Relaxed structures: Fm-3m Ag(111) on Pnma K2SO4(100)

8 cells of Ag(111) on 1 of K2SO4(100), with [10-1] along [010]; the film is strained by −0.8% and −1.7% in the plane and +1.1% along its normal. The learned potential PET-MAD placed the film on the substrate, for up to three pairs of terminations. DFT then relaxed up to 6 Å on each side of the interface, with the rest of the substrate held and the rest of the film rigid, and the same atoms of each slab alone.

The interface (Ag40K20O40S10), relaxed in r2SCAN+rVV10:
110
Lattice="5.6761 0 0 0 9.9218 0 0 0 43.2" pbc="T T F"
O 4.25 6.529 6.733
K 1.416 6.907 6.717
K 4.255 9.183 7.761
O 0.205 1.419 7.925
O 2.629 1.413 7.935
O 4.252 4.368 7.918
O 1.412 9.233 7.894
S 4.253 5.831 8.057
S 1.414 0.725 8.408
K 1.42 3.888 8.828
O 3.036 6.262 8.805
O 5.475 6.259 8.799
O 1.407 0.703 9.897
K 4.26 2.004 9.979
K 1.419 7.905 10.258
O 4.256 9.077 10.377
K 4.258 5.894 11.397
O 0.206 3.488 11.573
O 2.627 3.48 11.572
O 1.423 5.571 11.624
S 4.257 9.128 11.851
S 1.419 4.166 12.104
O 4.257 0.606 12.345
O 3.049 8.445 12.373
O 5.465 8.445 12.373
K 1.419 0.895 12.571
O 1.419 4.128 13.577
K 4.257 2.959 13.734
K 1.419 6.963 13.913
O 4.257 5.793 14.069
K 4.257 9.027 15.075
O 0.211 1.477 15.273
O 2.627 1.477 15.273
O 1.419 9.316 15.302
S 4.257 5.756 15.542
S 1.419 0.795 15.792
O 4.257 4.355 16.032
O 3.049 6.438 16.061
O 5.465 6.438 16.061
K 1.419 4.066 16.259
O 1.419 0.832 17.265
K 4.257 2.002 17.421
K 1.419 7.92 17.601
O 4.257 9.089 17.757
K 4.257 5.856 18.763
O 0.211 3.484 18.961
O 2.627 3.484 18.961
O 1.419 5.567 18.989
S 4.257 9.147 19.235
S 1.419 4.168 19.485
O 4.257 0.637 19.688
O 3.046 8.467 19.77
O 5.467 8.467 19.77
K 1.42 0.919 19.867
K 4.257 2.954 21.036
O 1.42 4.123 20.962
K 1.407 6.968 21.38
O 4.265 5.792 21.471
O 2.643 1.128 22.357
O 0.212 1.152 22.359
K 4.261 8.788 22.488
S 4.246 5.71 22.958
S 1.425 0.756 23.127
O 4.242 4.27 23.37
O 1.41 9.23 23.372
O 3.027 6.37 23.467
O 5.454 6.371 23.496
K 1.41 4.243 23.669
K 4.261 1.929 24.275
O 1.432 1.539 24.408
Ag 1.721 1.342 26.937
Ag 1.734 6.297 26.949
Ag 4.571 6.296 26.908
Ag 0.305 8.773 26.965
Ag 3.153 8.776 26.982
Ag 0.302 3.828 27.064
Ag 3.146 3.83 27.056
Ag 4.565 1.314 27.196
Ag 0.31 7.13 29.342
Ag 3.145 7.128 29.346
Ag 1.725 9.618 29.342
Ag 0.324 2.178 29.414
Ag 3.124 2.178 29.41
Ag 1.726 4.673 29.394
Ag 4.563 4.671 29.392
Ag 4.567 9.58 29.418
Ag 0.307 0.522 31.756
Ag 3.145 0.522 31.756
Ag 1.726 3.003 31.756
Ag 4.564 3.003 31.756
Ag 0.307 5.483 31.756
Ag 3.145 5.483 31.756
Ag 1.726 7.963 31.756
Ag 4.564 7.963 31.756
Ag 1.726 1.348 34.131
Ag 4.564 1.348 34.131
Ag 0.307 3.829 34.131
Ag 3.145 3.829 34.131
Ag 1.726 6.309 34.131
Ag 4.564 6.309 34.131
Ag 0.307 8.79 34.131
Ag 3.145 8.79 34.131
Ag 0.306 2.181 36.519
Ag 3.144 2.181 36.519
Ag 1.725 4.661 36.519
Ag 4.563 4.661 36.519
Ag 0.306 7.142 36.519
Ag 3.144 7.142 36.519
Ag 1.725 9.622 36.519
Ag 4.563 9.622 36.519

The strained slab of Fm-3m Ag(111) alone (Ag40), relaxed in r2SCAN+rVV10:
40
Lattice="5.6761 0 0 0 9.9218 0 0 0 23.04" pbc="T T F"
Ag 1.725 1.367 6.756
Ag 4.559 1.369 6.759
Ag 0.302 3.849 6.757
Ag 3.141 3.851 6.758
Ag 1.722 6.328 6.759
Ag 4.559 6.329 6.761
Ag 0.302 8.812 6.759
Ag 3.14 8.809 6.758
Ag 4.567 4.68 9.15
Ag 4.56 9.638 9.148
Ag 0.302 2.198 9.15
Ag 3.143 2.198 9.15
Ag 1.727 4.678 9.152
Ag 0.306 7.158 9.151
Ag 3.146 7.158 9.151
Ag 1.723 9.642 9.152
Ag 0.305 0.555 11.522
Ag 3.143 0.555 11.522
Ag 1.724 3.036 11.522
Ag 4.562 3.036 11.522
Ag 0.305 5.516 11.522
Ag 3.143 5.516 11.522
Ag 1.724 7.997 11.522
Ag 4.562 7.997 11.522
Ag 1.725 1.381 13.897
Ag 4.563 1.381 13.897
Ag 0.306 3.862 13.897
Ag 3.144 3.862 13.897
Ag 1.725 6.342 13.897
Ag 4.563 6.342 13.897
Ag 0.306 8.823 13.897
Ag 3.144 8.823 13.897
Ag 0.305 2.214 16.284
Ag 3.143 2.214 16.284
Ag 1.724 4.694 16.284
Ag 4.562 4.694 16.284
Ag 0.305 7.175 16.284
Ag 3.143 7.175 16.284
Ag 1.724 9.655 16.284
Ag 4.562 9.655 16.284

The interface (Ag40K20O40S10), relaxed in r2SCAN+rVV10:
110
Lattice="5.6761 0 0 0 9.9218 0 0 0 44.8" pbc="T T F"
K 4.249 3.037 7.142
O 4.268 5.693 7.494
O 0.194 1.548 8.486
O 2.623 1.56 8.497
K 4.257 8.81 8.509
O 1.417 9.376 8.595
S 1.409 0.87 9.02
S 4.258 5.687 8.971
O 4.255 4.269 9.457
O 3.048 6.364 9.495
O 5.46 6.365 9.51
K 1.418 4.14 9.796
O 1.403 0.972 10.502
K 4.256 1.955 10.783
K 1.421 7.962 10.907
O 4.256 9.091 11.159
K 4.257 5.862 12.164
O 0.206 3.483 12.367
O 2.627 3.475 12.367
O 1.423 5.569 12.393
S 4.257 9.126 12.638
S 1.419 4.166 12.888
O 4.257 0.606 13.129
O 3.049 8.445 13.158
O 5.465 8.445 13.158
K 1.419 0.895 13.355
O 1.419 4.128 14.362
K 4.257 2.959 14.518
K 1.419 6.963 14.697
O 4.257 5.793 14.853
K 4.257 9.027 15.86
O 0.211 1.477 16.057
O 2.627 1.477 16.057
O 1.419 9.316 16.086
S 4.257 5.756 16.326
S 1.419 0.795 16.576
O 4.257 4.355 16.817
O 3.049 6.438 16.845
O 5.465 6.438 16.845
K 1.419 4.066 17.043
O 1.419 0.832 18.049
K 4.257 2.002 18.205
K 1.419 7.92 18.385
O 4.257 9.089 18.541
K 4.257 5.856 19.547
O 0.211 3.484 19.745
O 2.627 3.484 19.745
O 1.419 5.567 19.773
S 4.245 9.133 20.015
S 1.42 4.165 20.267
O 4.226 0.618 20.514
O 3.041 8.438 20.529
O 5.465 8.47 20.544
K 1.405 0.914 20.722
O 1.423 4.126 21.745
K 4.27 3.016 22.014
K 1.389 6.954 22.036
O 4.235 5.816 22.225
K 4.34 9.268 23.159
O 0.354 1.546 23.378
O 1.582 9.396 23.351
S 4.226 5.851 23.707
O 2.739 1.553 23.794
S 1.476 0.817 24.006
O 2.892 6.321 24.171
O 5.261 6.814 24.167
O 4.487 4.508 24.262
K 1.484 3.968 24.441
O 1.213 0.62 25.459
K 1.436 7.88 25.452
Ag 1.398 1.171 27.963
Ag 4.233 1.176 28.124
Ag 2.813 3.662 28.144
Ag 5.652 3.663 28.137
Ag 4.232 6.14 28.124
Ag 1.395 6.12 28.233
Ag 2.828 8.62 28.265
Ag 5.636 8.618 28.259
Ag 2.804 1.994 30.479
Ag 5.661 1.995 30.477
Ag 1.394 4.462 30.546
Ag 4.233 4.473 30.52
Ag 1.394 9.468 30.537
Ag 2.819 6.952 30.558
Ag 5.646 6.953 30.556
Ag 4.233 9.465 30.57
Ag 2.814 0.345 32.905
Ag 5.652 0.345 32.905
Ag 1.395 2.825 32.905
Ag 4.233 2.825 32.905
Ag 2.814 5.306 32.905
Ag 5.652 5.306 32.905
Ag 1.395 7.786 32.905
Ag 4.233 7.786 32.905
Ag 1.395 1.171 35.28
Ag 4.233 1.171 35.28
Ag 2.814 3.651 35.28
Ag 5.652 3.651 35.28
Ag 1.395 6.131 35.28
Ag 4.233 6.131 35.28
Ag 2.814 8.612 35.28
Ag 5.652 8.612 35.28
Ag 2.813 2.003 37.668
Ag 5.652 2.003 37.668
Ag 1.395 4.484 37.668
Ag 4.232 4.484 37.668
Ag 2.813 6.964 37.668
Ag 5.652 6.964 37.668
Ag 1.395 9.445 37.668
Ag 4.232 9.445 37.668
